Relaxed structures from a DFT study of Pt at the coincidence interface of Mo(001) with TiN(001)

They can include metastable forms and reference structures, such as a clean host or a free molecule. Learned potentials proposed many of the starting structures, and made any amorphous part.

A periodic cell (127 Mo and 1 Pt atoms), relaxed in r2SCAN:
128
Lattice="12.6031 0 0 0 12.6031 0 0 0 12.6031" pbc="T T T"
Mo 3.099 0.001 -0.001
Mo 6.301 0.001 0
Mo 9.504 0 0
Mo 0 3.1 -0.001
Mo 6.301 3.15 -0.001
Mo 9.451 3.152 0
Mo 0 6.302 0
Mo 3.15 6.303 -0.001
Mo 6.301 6.302 0
Mo 9.452 6.302 0
Mo -0.001 9.504 0
Mo 3.152 9.452 -0.001
Mo 6.301 9.454 0
Mo 9.451 9.452 0.001
Mo 1.606 1.606 1.606
Mo 4.727 1.575 1.574
Mo 7.875 1.574 1.574
Mo 10.996 1.609 1.606
Mo 1.574 4.728 1.573
Mo 4.725 4.726 1.574
Mo 7.878 4.726 1.574
Mo 11.03 4.728 1.573
Mo 1.574 7.876 1.573
Mo 4.725 7.878 1.574
Mo 7.878 7.878 1.574
Mo 11.029 7.875 1.574
Mo 1.607 10.998 1.606
Mo 4.727 11.03 1.573
Mo 7.875 11.029 1.574
Mo 10.995 10.995 1.608
Mo -0.001 0.001 3.098
Mo 6.301 0.001 3.148
Mo 6.301 3.151 3.15
Mo 0 6.302 3.149
Mo 3.151 6.302 3.15
Mo 3.153 0 3.153
Mo 9.451 0.001 3.152
Mo 0.001 3.153 3.151
Mo 3.159 3.159 3.158
Mo 9.445 3.159 3.16
Mo 6.301 6.302 3.153
Mo 9.453 6.302 3.151
Mo 3.159 9.445 3.158
Mo 9.445 9.446 3.159
Mo 0 9.452 3.151
Mo 6.301 9.453 3.15
Mo 1.574 1.575 4.727
Mo 4.725 1.575 4.725
Mo 7.878 1.575 4.725
Mo 11.029 1.575 4.727
Mo 1.574 4.726 4.725
Mo 4.725 4.726 4.725
Mo 7.878 4.725 4.725
Mo 11.029 4.726 4.725
Mo 1.574 7.878 4.724
Mo 4.725 7.878 4.725
Mo 7.878 7.878 4.725
Mo 11.029 7.878 4.725
Mo 1.573 11.03 4.727
Mo 4.725 11.029 4.725
Mo 7.877 11.029 4.725
Mo 11.029 11.029 4.728
Mo 0 0.001 6.301
Mo 3.148 0.001 6.302
Mo 6.301 0.001 6.301
Mo 9.454 0.001 6.301
Mo 0 3.15 6.301
Mo 3.15 3.151 6.301
Mo 6.301 3.156 6.301
Mo 9.452 3.151 6.301
Mo -0.001 6.302 6.301
Mo 3.154 6.302 6.301
Mo 6.301 6.302 6.301
Mo 9.448 6.302 6.301
Mo 6.302 9.449 6.301
Mo 0 9.454 6.301
Mo 3.15 9.453 6.301
Mo 9.452 9.453 6.301
Mo 1.574 1.575 7.875
Mo 4.725 1.575 7.877
Mo 7.878 1.575 7.878
Mo 11.029 1.574 7.875
Mo 1.574 4.726 7.878
Mo 4.725 4.726 7.878
Mo 7.878 4.726 7.877
Mo 11.029 4.726 7.878
Mo 1.574 7.878 7.877
Mo 4.724 7.879 7.877
Mo 7.877 7.878 7.878
Mo 11.028 7.878 7.878
Mo 1.573 11.029 7.876
Mo 4.725 11.029 7.877
Mo 7.877 11.029 7.877
Mo 11.029 11.029 7.876
Mo 3.158 3.158 9.443
Mo 9.444 3.159 9.444
Mo 6.301 6.302 9.449
Mo 3.158 9.445 9.443
Mo 9.443 9.445 9.444
Mo 0 0.001 9.505
Mo 3.152 0.001 9.451
Mo 6.301 0.001 9.454
Mo 9.45 0.001 9.45
Mo -0.001 3.152 9.451
Mo 6.301 3.151 9.452
Mo -0.001 6.302 9.454
Mo 3.15 6.302 9.452
Mo 9.452 6.302 9.453
Mo 6.301 9.454 9.453
Mo 12.602 9.452 9.451
Mo 1.608 1.609 10.996
Mo 4.728 1.575 11.029
Mo 7.875 1.574 11.03
Mo 10.995 1.607 10.996
Mo 1.574 4.729 11.029
Mo 4.725 4.726 11.029
Mo 7.878 4.726 11.028
Mo 11.029 4.728 11.029
Mo 1.573 7.876 11.029
Mo 4.725 7.878 11.029
Mo 7.877 7.878 11.028
Mo 11.028 7.876 11.029
Mo 1.607 10.995 10.997
Mo 4.728 11.03 11.028
Mo 7.876 11.029 11.029
Mo 10.996 10.996 10.995
Pt 12.601 0 12.601
Mo 3.152 3.153 12.602

A periodic cell (128 Mo and 1 Pt atoms), relaxed in r2SCAN:
129
Lattice="12.6031 0 0 0 12.6031 0 0 0 12.6031" pbc="T T T"
Mo 3.152 0.007 0.01
Mo 0.016 3.147 0.008
Mo 6.302 3.052 0.01
Mo 9.485 3.118 0.009
Mo 3.166 3.169 0.01
Pt 7.029 5.572 0.003
Mo 0.003 6.299 0.009
Mo 3.036 6.297 0.011
Mo 9.549 6.303 0.009
Mo 5.405 7.202 0.01
Mo 9.433 9.439 0.008
Mo 3.154 9.451 0.009
Mo 12.596 9.451 0.008
Mo 6.304 9.569 0.007
Mo 0.004 12.6 0.009
Mo 6.304 12.599 0.009
Mo 9.455 12.588 0.008
Mo 7.895 1.541 1.592
Mo 1.59 1.581 1.582
Mo 4.735 1.586 1.582
Mo 11.047 1.557 1.576
Mo 1.568 4.714 1.596
Mo 11.064 4.709 1.591
Mo 4.731 4.754 1.595
Mo 1.536 7.894 1.605
Mo 7.85 7.874 1.595
Mo 11.018 7.869 1.582
Mo 1.566 11.04 1.577
Mo 7.892 11.037 1.595
Mo 11.024 11.014 1.583
Mo 4.712 11.069 1.604
Mo 8.057 4.549 1.907
Mo 4.535 8.072 1.97
Mo 3.149 0.027 3.166
Mo 6.305 0.009 3.165
Mo 0.027 3.142 3.162
Mo 6.307 3.122 3.196
Mo 9.531 3.074 3.229
Mo 3.167 3.159 3.159
Mo 3.097 6.273 3.211
Mo 6.302 6.305 3.179
Mo 9.485 6.296 3.196
Mo 12.597 6.299 3.164
Mo 9.447 9.436 3.158
Mo 3.058 9.547 3.243
Mo 6.333 9.508 3.209
Mo 12.576 9.454 3.165
Mo 0.003 12.6 3.157
Mo 9.462 12.578 3.162
Mo 1.583 1.579 4.734
Mo 4.729 1.58 4.736
Mo 7.886 1.554 4.75
Mo 11.048 1.556 4.738
Mo 1.577 4.718 4.741
Mo 4.735 4.729 4.744
Mo 11.049 4.719 4.75
Mo 7.875 7.87 4.743
Mo 11.024 7.876 4.735
Mo 7.887 11.026 4.74
Mo 11.025 11.022 4.735
Mo 1.552 11.052 4.746
Mo 7.886 4.718 4.794
Mo 1.554 7.881 4.755
Mo 4.72 7.884 4.798
Mo 4.725 11.052 4.754
Mo 3.153 0.019 6.311
Mo 6.308 0.001 6.311
Mo 0.021 3.142 6.31
Mo 6.306 3.144 6.311
Mo 9.472 3.131 6.309
Mo 3.159 3.154 6.311
Mo 0.001 6.296 6.31
Mo 3.141 6.299 6.312
Mo 6.302 6.302 6.311
Mo 9.46 6.297 6.31
Mo 9.45 9.443 6.31
Mo 3.133 9.47 6.312
Mo 6.306 9.463 6.31
Mo 12.584 9.451 6.311
Mo 0.003 12.601 6.311
Mo 9.46 12.583 6.31
Mo 7.886 4.718 7.827
Mo 4.721 7.882 7.824
Mo 1.583 1.578 7.885
Mo 4.727 1.579 7.886
Mo 7.885 1.554 7.87
Mo 11.048 1.556 7.881
Mo 1.578 4.716 7.88
Mo 4.736 4.728 7.878
Mo 11.049 4.717 7.868
Mo 1.554 7.879 7.867
Mo 7.875 7.869 7.877
Mo 11.024 7.875 7.885
Mo 7.886 11.026 7.879
Mo 11.025 11.021 7.886
Mo 1.551 11.051 7.876
Mo 4.723 11.051 7.868
Mo 6.305 3.118 9.424
Mo 9.531 3.071 9.388
Mo 3.094 6.272 9.412
Mo 6.299 6.3 9.444
Mo 9.483 6.296 9.423
Mo 3.057 9.546 9.382
Mo 6.33 9.507 9.411
Mo 3.148 0.027 9.457
Mo 6.304 0.007 9.456
Mo 0.026 3.142 9.458
Mo 3.166 3.158 9.463
Mo 12.595 6.299 9.456
Mo 9.445 9.436 9.462
Mo 12.576 9.455 9.455
Mo 0.003 12.601 9.463
Mo 9.461 12.576 9.457
Mo 8.06 4.543 10.71
Mo 4.532 8.069 10.655
Mo 7.893 1.54 11.029
Mo 1.59 1.579 11.037
Mo 4.734 1.586 11.039
Mo 11.047 1.556 11.042
Mo 1.568 4.713 11.026
Mo 11.064 4.709 11.027
Mo 4.728 4.754 11.026
Mo 1.535 7.893 11.017
Mo 7.85 7.875 11.024
Mo 11.017 7.868 11.039
Mo 1.564 11.038 11.046
Mo 7.89 11.037 11.025
Mo 11.023 11.014 11.038
Mo 4.708 11.069 11.016

A periodic cell (73 Mo, 36 N, 1 Pt and 36 Ti atoms), relaxed in r2SCAN with the first 26 atoms held:
146
Lattice="6.3013 6.3013 0 -6.3013 6.3013 0 -0.3913 -0.3913 23.6406" pbc="T T T"
Ti 0.128 2.231 19.224
N -2.032 6.373 19.151
Ti 2.118 4.221 19.257
N -4.114 4.291 19.339
Ti 0.077 6.375 19.267
Ti -2.03 8.482 19.267
Ti 2.101 8.51 19.252
Ti 0.106 10.506 19.252
Ti -2.035 4.213 19.351
N 0.045 4.298 19.352
N 4.235 4.281 19.358
N 2.178 6.338 19.358
Ti -4.191 6.37 19.351
Ti 4.269 6.372 19.354
N 0.043 8.448 19.354
N -4.107 8.45 19.352
N 0.029 0.049 19.465
N -2.054 2.132 19.465
Mo -3.588 4.816 21.495
Mo -0.289 4.812 21.5
Mo 2.977 5.08 21.509
Mo -3.592 8.115 21.5
Mo -0.277 8.128 21.508
Mo -0.518 1.585 21.584
Mo 3.044 7.966 21.555
Mo -0.438 11.449 21.555
Mo 0.068 2.171 0.993
Mo -3.088 5.318 0.982
Mo 0.054 5.321 0.974
Mo 3.194 5.297 0.984
Mo -3.082 8.459 0.976
Mo 0.048 8.453 0.977
Mo 3.191 8.469 0.997
Mo 0.064 11.596 0.997
Mo -1.52 3.744 2.531
Mo 1.634 3.737 2.523
Mo -4.662 6.884 2.531
Mo -1.518 6.887 2.51
Mo 1.625 6.883 2.527
Mo -1.521 10.029 2.528
Mo 1.63 10.035 2.537
Mo 4.781 6.884 2.579
Mo 0.057 2.162 4.123
Mo -3.094 5.31 4.14
Mo 0.055 5.32 4.133
Mo 3.204 5.308 4.14
Mo -3.087 8.46 4.135
Mo 3.197 8.461 4.143
Mo 0.056 11.602 4.142
Mo 0.054 8.46 4.155
Mo -1.527 3.742 5.678
Mo 1.639 3.743 5.676
Mo -4.664 6.877 5.676
Mo -1.519 6.887 5.703
Mo 1.632 6.886 5.706
Mo 4.771 6.876 5.693
Mo -1.519 10.038 5.707
Mo 1.629 10.035 5.709
Mo 0.057 2.16 7.197
Mo -3.093 5.311 7.286
Mo 3.206 5.308 7.283
Mo 0.057 5.353 7.289
Mo -3.052 8.461 7.289
Mo 0.054 8.459 7.31
Mo 3.165 8.461 7.288
Mo 0.057 11.57 7.289
Mo -1.398 3.617 8.745
Mo 1.514 3.617 8.747
Mo -4.788 7.005 8.745
Mo 4.903 7.005 8.751
Mo -1.606 6.8 8.873
Mo 1.719 6.798 8.87
Mo -1.607 10.125 8.872
Mo 1.722 10.123 8.868
Pt 0.058 8.462 10.178
Mo 0.057 2.157 10.568
Mo 0.062 5.685 10.627
Mo -2.722 8.465 10.623
Mo 2.831 8.46 10.629
Mo 0.059 11.236 10.628
Mo -2.176 4.386 10.998
Mo 2.288 4.393 11
Mo -4.019 6.23 10.999
Mo 4.132 6.234 11.007
Ti 0.059 8.464 12.676
N 0.058 6.341 12.807
N -2.064 8.463 12.805
N 2.18 8.46 12.821
N 0.056 10.584 12.821
N 0.055 2.158 12.89
Ti 0.056 0.113 12.972
Ti -1.991 2.16 12.972
Ti 2.105 2.163 12.975
Ti -4.2 4.204 13.007
Ti 0.06 4.207 12.973
N -2.044 4.263 13.019
N 2.16 4.263 13.028
N -4.143 6.361 13.019
Ti -1.986 6.418 12.993
Ti 2.104 6.417 13.006
N 4.258 6.361 13.033
Ti -1.987 10.508 13.005
Ti -2.04 4.255 15.044
Ti -4.15 6.363 15.044
N -2.046 6.36 15.04
Ti 0.06 6.381 15.039
Ti -2.023 8.466 15.039
N 0.059 8.463 15.008
N -2.052 2.161 15.086
Ti 0.058 2.161 15.121
N -4.14 4.264 15.069
N 0.056 4.271 15.074
Ti 2.154 4.257 15.064
N 4.259 4.265 15.07
N -6.244 6.353 15.087
N 2.162 6.362 15.07
Ti 4.264 6.366 15.064
N -4.133 8.46 15.073
Ti 2.139 8.464 15.063
Ti 0.057 10.544 15.063
Ti 0.041 0.058 17.248
Ti -2.046 2.144 17.248
N 0.056 2.161 17.19
N -2.045 4.25 17.205
Ti -4.126 4.279 17.18
Ti 0.039 4.282 17.199
N 2.159 4.262 17.183
Ti 4.259 4.289 17.2
N -4.155 6.361 17.205
Ti -2.05 6.355 17.185
N 0.065 6.364 17.177
Ti 2.184 6.363 17.199
N 4.262 6.366 17.225
Ti -4.124 8.443 17.198
N -2.041 8.471 17.177
Ti 0.046 8.451 17.185
N 2.16 8.464 17.18
N 0.059 10.564 17.18
Mo -1.912 6.494 22.947
Mo 1.242 3.345 22.992
Mo -1.909 3.368 23.03
Mo -5.038 6.496 23.029
Mo 1.221 6.498 22.989
Mo -1.906 9.627 22.99
Mo 1.231 9.635 23
Mo 4.384 6.488 23.178

A periodic cell (73 Mo, 36 N, 1 Pt and 36 Ti atoms), relaxed in r2SCAN with the first 26 atoms held:
146
Lattice="6.3013 6.3013 0 -6.3013 6.3013 0 -0.3913 -0.3913 23.6406" pbc="T T T"
Ti 0.128 2.231 19.224
N -2.032 6.373 19.151
Ti 2.118 4.221 19.257
N -4.114 4.291 19.339
Ti 0.077 6.375 19.267
Ti -2.03 8.482 19.267
Ti 2.101 8.51 19.252
Ti 0.106 10.506 19.252
Ti -2.035 4.213 19.351
N 0.045 4.298 19.352
N 4.235 4.281 19.358
N 2.178 6.338 19.358
Ti -4.191 6.37 19.351
Ti 4.269 6.372 19.354
N 0.043 8.448 19.354
N -4.107 8.45 19.352
N 0.029 0.049 19.465
N -2.054 2.132 19.465
Mo -3.588 4.816 21.495
Mo -0.289 4.812 21.5
Mo 2.977 5.08 21.509
Mo -3.592 8.115 21.5
Mo -0.277 8.128 21.508
Mo -0.518 1.585 21.584
Mo 3.044 7.966 21.555
Mo -0.438 11.449 21.555
Mo 0.1 2.171 0.986
Mo -3.057 5.319 0.974
Mo 0.086 5.321 0.97
Mo 3.224 5.296 0.976
Mo -3.05 8.458 0.969
Mo 0.081 8.453 0.973
Mo 3.222 8.469 0.995
Mo 0.096 11.596 0.992
Mo -1.475 3.745 2.523
Mo 1.679 3.736 2.514
Mo -4.616 6.884 2.522
Mo -1.472 6.888 2.504
Mo 1.67 6.884 2.524
Mo -1.474 10.029 2.521
Mo 1.676 10.036 2.533
Mo 4.827 6.883 2.571
Mo 0.118 2.162 4.103
Mo -3.034 5.313 4.123
Mo 0.116 5.321 4.122
Mo 3.265 5.307 4.123
Mo -3.024 8.461 4.123
Mo 0.118 8.46 4.138
Mo 3.259 8.462 4.143
Mo 0.118 11.601 4.13
Mo -1.455 3.744 5.662
Mo 1.712 3.741 5.657
Mo -4.592 6.881 5.658
Mo -1.446 6.888 5.686
Mo 1.711 6.883 5.7
Mo 4.843 6.875 5.678
Mo -1.446 10.036 5.689
Mo 1.709 10.038 5.704
Mo 0.143 2.161 7.165
Mo -3.004 5.32 7.274
Mo 3.294 5.301 7.27
Mo 0.143 5.357 7.266
Mo -2.954 8.462 7.268
Mo 0.153 8.46 7.281
Mo 3.267 8.461 7.276
Mo 0.144 11.567 7.266
Mo 1.607 3.596 8.723
Mo -1.276 3.67 8.71
Mo -4.693 7.029 8.722
Mo 5.028 6.952 8.713
Mo 1.841 6.719 8.868
Mo -1.472 6.856 8.881
Mo -1.478 10.073 8.877
Mo 1.847 10.207 8.869
Mo 0.392 8.465 10.05
Pt 3.359 8.458 10.263
Mo 0.144 2.155 10.513
Mo 0.078 5.745 10.665
Mo -2.554 8.468 10.7
Mo 0.07 11.177 10.673
Mo -2.182 4.563 10.94
Mo 2.293 4.324 11.014
Mo 4.126 6.06 10.953
Mo -4.012 6.299 11.012
Ti 0.016 8.465 12.71
N 0.04 6.341 12.846
Ti -2.104 2.162 12.885
N 0.008 2.159 12.863
N -2.072 8.464 12.856
N 0.037 10.586 12.865
Ti 0.024 0.125 12.979
Ti 2.08 2.163 12.995
Ti -4.215 4.166 12.982
Ti 0.026 4.196 12.98
N -2.083 4.259 12.972
N 2.132 4.254 13.035
N -4.17 6.371 13.027
Ti -2 6.403 13.006
N 4.22 6.366 12.987
Ti 2.088 6.457 12.982
N 2.094 8.46 13.05
Ti -2.002 10.525 13.02
Ti -2.068 4.244 15.023
Ti -4.17 6.368 15.044
N -2.063 6.354 15.047
Ti 0.045 6.38 15.045
Ti 4.235 6.379 15.044
N 0.031 8.464 15.041
N 0.032 0.054 15.081
N -2.073 2.161 15.065
Ti 0.028 2.162 15.113
N 2.142 2.16 15.08
N -4.163 4.266 15.066
N 0.03 4.27 15.068
Ti 2.13 4.254 15.064
N 4.241 4.272 15.078
N 2.139 6.362 15.067
Ti -2.046 8.466 15.05
Ti 2.116 8.465 15.12
Ti 0.044 10.545 15.069
Ti 0.027 0.06 17.239
N 0.043 2.161 17.186
N -2.055 4.248 17.202
Ti -4.134 4.284 17.191
Ti 0.024 4.279 17.19
N 2.147 4.263 17.186
Ti 4.248 4.291 17.201
N -4.167 6.361 17.209
Ti -2.062 6.352 17.186
N 0.055 6.362 17.182
Ti 2.177 6.361 17.208
N 4.252 6.369 17.221
Ti -4.134 8.442 17.195
N -2.052 8.47 17.18
Ti 0.032 8.451 17.203
N 2.148 8.463 17.208
N 0.048 10.566 17.184
Ti -2.056 2.144 17.253
Mo -1.897 6.493 22.945
Mo 1.259 3.348 22.988
Mo -1.894 3.368 23.026
Mo -5.024 6.496 23.023
Mo 1.235 6.499 22.988
Mo -1.89 9.628 22.987
Mo 1.249 9.636 23
Mo 4.397 6.488 23.175

A periodic cell (73 Mo, 36 N, 1 Pt and 36 Ti atoms), relaxed in r2SCAN with the first 26 atoms held:
146
Lattice="6.3013 6.3013 0 -6.3013 6.3013 0 -0.3913 -0.3913 23.6406" pbc="T T T"
Ti 0.128 2.231 19.224
N -2.032 6.373 19.151
Ti 2.118 4.221 19.257
N -4.114 4.291 19.339
Ti 0.077 6.375 19.267
Ti -2.03 8.482 19.267
Ti 2.101 8.51 19.252
Ti 0.106 10.506 19.252
Ti -2.035 4.213 19.351
N 0.045 4.298 19.352
N 4.235 4.281 19.358
N 2.178 6.338 19.358
Ti -4.191 6.37 19.351
Ti 4.269 6.372 19.354
N 0.043 8.448 19.354
N -4.107 8.45 19.352
N 0.029 0.049 19.465
N -2.054 2.132 19.465
Mo -3.588 4.816 21.495
Mo -0.289 4.812 21.5
Mo 2.977 5.08 21.509
Mo -3.592 8.115 21.5
Mo -0.277 8.128 21.508
Mo -0.518 1.585 21.584
Mo 3.044 7.966 21.555
Mo -0.438 11.449 21.555
Mo 0.068 2.139 0.987
Mo -3.088 5.287 0.974
Mo 0.055 5.291 0.971
Mo 3.195 5.265 0.974
Mo -3.081 8.426 0.97
Mo 0.048 8.419 0.971
Mo 3.19 8.436 0.992
Mo 0.064 11.563 0.989
Mo -1.522 3.698 2.524
Mo 1.635 3.69 2.515
Mo -4.662 6.836 2.522
Mo -1.519 6.84 2.506
Mo 1.625 6.837 2.524
Mo -1.52 9.981 2.521
Mo 1.628 9.987 2.53
Mo 4.78 6.836 2.569
Mo 0.058 2.101 4.104
Mo -3.096 5.249 4.123
Mo 3.206 5.246 4.123
Mo 0.056 5.257 4.134
Mo -3.085 8.399 4.122
Mo 0.055 8.396 4.136
Mo 3.196 8.4 4.131
Mo 0.057 11.539 4.13
Mo -1.529 3.669 5.662
Mo 1.641 3.671 5.661
Mo -4.667 6.804 5.659
Mo -1.522 6.806 5.697
Mo 1.634 6.805 5.7
Mo 4.773 6.802 5.673
Mo -1.518 9.963 5.69
Mo 1.628 9.961 5.692
Mo 0.056 2.073 7.167
Mo -3.102 5.221 7.273
Mo 3.213 5.219 7.27
Mo 0.056 5.25 7.277
Mo -3.048 8.372 7.265
Mo 0.054 8.359 7.281
Mo 3.16 8.371 7.265
Mo 0.056 11.472 7.268
Mo -1.454 3.494 8.707
Mo 1.568 3.491 8.71
Mo -4.81 6.909 8.723
Mo 4.923 6.911 8.728
Mo -1.684 6.677 8.871
Mo 1.795 6.674 8.868
Mo -1.552 9.996 8.877
Mo 1.666 9.993 8.873
Mo 0.059 8.136 10.052
Pt 0.056 5.154 10.266
Mo 0.055 2.064 10.511
Mo -2.66 8.45 10.665
Mo 2.774 8.445 10.667
Mo 0.061 11.062 10.709
Mo -2.349 4.389 10.944
Mo 2.464 4.396 10.946
Mo -4.083 6.224 11.012
Mo 4.199 6.226 11.02
Ti 0.061 8.508 12.712
N -2.063 8.481 12.848
N 0.056 2.204 12.861
Ti 0.062 4.316 12.896
N 2.183 8.479 12.863
N 0.058 10.593 12.873
Ti 0.057 0.138 12.992
Ti -1.979 2.192 12.978
Ti 2.094 2.194 12.981
Ti -4.182 4.219 13.021
N -2.039 4.3 12.973
N 2.158 4.301 12.983
N -4.151 6.387 13.026
Ti -1.943 6.433 12.971
N 0.061 6.43 13.03
Ti 2.066 6.433 12.98
N 4.269 6.387 13.039
Ti -2.003 10.523 13.019
Ti -2.026 4.283 15.024
N 0.058 4.291 15.05
Ti 2.142 4.285 15.044
Ti -4.153 6.385 15.045
N -2.045 6.381 15.037
Ti -2.022 8.478 15.044
N 0.06 8.49 15.039
N 0.059 0.076 15.094
N -2.048 2.185 15.08
Ti 0.058 2.19 15.112
N 2.167 2.184 15.067
N -4.133 4.281 15.077
N 4.254 4.282 15.077
Ti 0.063 6.404 15.099
N 2.164 6.384 15.067
Ti 4.268 6.388 15.065
Ti 2.141 8.477 15.069
Ti 0.059 10.565 15.075
Ti 0.04 0.068 17.243
Ti -2.045 2.156 17.239
N 0.057 2.172 17.186
Ti -4.122 4.29 17.185
N -2.043 4.26 17.201
Ti 0.039 4.289 17.202
N 2.158 4.273 17.18
Ti 4.257 4.3 17.201
N -4.155 6.372 17.208
Ti -2.055 6.363 17.192
N 0.065 6.376 17.204
Ti 2.19 6.371 17.209
N 4.264 6.378 17.227
Ti -4.125 8.458 17.19
N -2.042 8.48 17.182
Ti 0.046 8.463 17.203
N 2.162 8.473 17.184
N 0.059 10.576 17.183
Mo -1.912 6.475 22.945
Mo 1.239 3.328 22.988
Mo -1.908 3.354 23.027
Mo -5.037 6.479 23.024
Mo 1.221 6.48 22.986
Mo -1.907 9.611 22.985
Mo 1.234 9.618 22.996
Mo 4.383 6.472 23.175

A periodic cell (73 Mo, 36 N, 1 Pt and 36 Ti atoms), relaxed in r2SCAN with the first 26 atoms held:
146
Lattice="6.3013 6.3013 0 -6.3013 6.3013 0 -0.3913 -0.3913 23.6406" pbc="T T T"
Ti 0.128 2.231 19.224
N -2.032 6.373 19.151
Ti 2.118 4.221 19.257
N -4.114 4.291 19.339
Ti 0.077 6.375 19.267
Ti -2.03 8.482 19.267
Ti 2.101 8.51 19.252
Ti 0.106 10.506 19.252
Ti -2.035 4.213 19.351
N 0.045 4.298 19.352
N 4.235 4.281 19.358
N 2.178 6.338 19.358
Ti -4.191 6.37 19.351
Ti 4.269 6.372 19.354
N 0.043 8.448 19.354
N -4.107 8.45 19.352
N 0.029 0.049 19.465
N -2.054 2.132 19.465
Mo -3.588 4.816 21.495
Mo -0.289 4.812 21.5
Mo 2.977 5.08 21.509
Mo -3.592 8.115 21.5
Mo -0.277 8.128 21.508
Mo -0.518 1.585 21.584
Mo 3.044 7.966 21.555
Mo -0.438 11.449 21.555
Mo 0.065 2.168 0.986
Mo -3.091 5.315 0.978
Mo 0.051 5.321 0.973
Mo 3.192 5.294 0.972
Mo -3.083 8.455 0.974
Mo 0.045 8.45 0.973
Mo 3.187 8.466 0.995
Mo 0.062 11.592 0.994
Mo -1.526 3.741 2.523
Mo 1.629 3.732 2.517
Mo -4.665 6.877 2.523
Mo -1.523 6.881 2.51
Mo 1.619 6.88 2.522
Mo -1.524 10.023 2.521
Mo 1.625 10.029 2.534
Mo 4.775 6.878 2.587
Mo 0.051 2.155 4.108
Mo -3.099 5.304 4.136
Mo 0.049 5.312 4.13
Mo 3.2 5.302 4.12
Mo -3.094 8.453 4.131
Mo 0.047 8.452 4.143
Mo 3.194 8.451 4.138
Mo 0.047 11.598 4.138
Mo 1.632 3.736 5.643
Mo -1.532 3.734 5.666
Mo -4.672 6.871 5.665
Mo -1.534 6.87 5.705
Mo 1.624 6.87 5.692
Mo 4.768 6.871 5.706
Mo -1.534 10.027 5.692
Mo 1.626 10.03 5.688
Mo 0.08 2.184 7.151
Mo 3.171 5.272 7.237
Mo -3.115 5.29 7.312
Mo 0.034 5.327 7.305
Mo -3.079 8.438 7.304
Mo 0.041 8.445 7.276
Mo 3.141 8.444 7.276
Mo 0.04 11.546 7.277
Mo -1.424 3.54 8.742
Mo 1.507 3.61 8.75
Mo -4.865 6.98 8.741
Pt 4.871 6.973 8.732
Mo -1.634 6.772 8.882
Mo 1.76 6.776 8.879
Mo 1.703 10.106 8.871
Mo -1.629 10.163 8.88
Mo 0.033 8.438 9.963
Mo 0.151 2.253 10.611
Mo 0.056 5.622 10.582
Mo -2.791 8.458 10.576
Mo 2.797 8.437 10.661
Mo 0.034 11.204 10.657
Mo -2.184 4.372 10.994
Mo 2.318 4.425 11.018
Mo -4.032 6.219 10.994
Mo 4.138 6.243 11.053
Ti 0.068 8.47 12.528
N 0.06 6.353 12.819
N -2.051 8.464 12.817
N 2.167 8.464 12.839
N 0.06 10.57 12.838
N 0.064 2.166 12.904
Ti 0.065 0.121 12.986
Ti -1.982 2.168 12.987
Ti 2.112 2.169 12.969
Ti -4.198 4.206 13.007
Ti 0.066 4.213 12.969
N -2.043 4.267 13.016
N 2.165 4.268 13.042
N -4.137 6.361 13.015
Ti -1.977 6.428 12.977
Ti 2.1 6.42 13.001
N 4.258 6.361 13.047
Ti -1.984 10.503 13
Ti -2.036 4.261 15.044
Ti -4.143 6.367 15.044
N -2.041 6.363 15.034
N 0.061 8.465 15.032
N -2.051 2.165 15.09
Ti 0.063 2.167 15.115
N -4.138 4.267 15.07
N 0.06 4.277 15.074
Ti 2.159 4.261 15.074
N 4.262 4.266 15.072
N -6.239 6.354 15.09
Ti 0.06 6.39 15.051
N 2.163 6.365 15.073
Ti 4.266 6.368 15.066
N -4.127 8.464 15.073
Ti -2.013 8.465 15.05
Ti 2.133 8.465 15.066
Ti 0.06 10.537 15.066
Ti 0.043 0.059 17.244
Ti -2.044 2.146 17.245
N 0.058 2.162 17.188
Ti -4.124 4.281 17.179
N -2.043 4.252 17.206
Ti 0.039 4.283 17.2
N 2.161 4.264 17.185
Ti 4.263 4.29 17.203
N -4.153 6.362 17.206
Ti -2.049 6.356 17.184
N 0.067 6.366 17.18
Ti 2.186 6.366 17.203
N 4.264 6.368 17.227
Ti -4.122 8.443 17.2
N -2.039 8.472 17.18
Ti 0.047 8.451 17.199
N 2.16 8.465 17.183
N 0.061 10.564 17.182
Mo -1.913 6.492 22.944
Mo 1.24 3.344 22.988
Mo -1.911 3.366 23.025
Mo -5.039 6.494 23.024
Mo 1.221 6.496 22.986
Mo -1.909 9.626 22.985
Mo 1.231 9.635 23
Mo 4.383 6.487 23.179
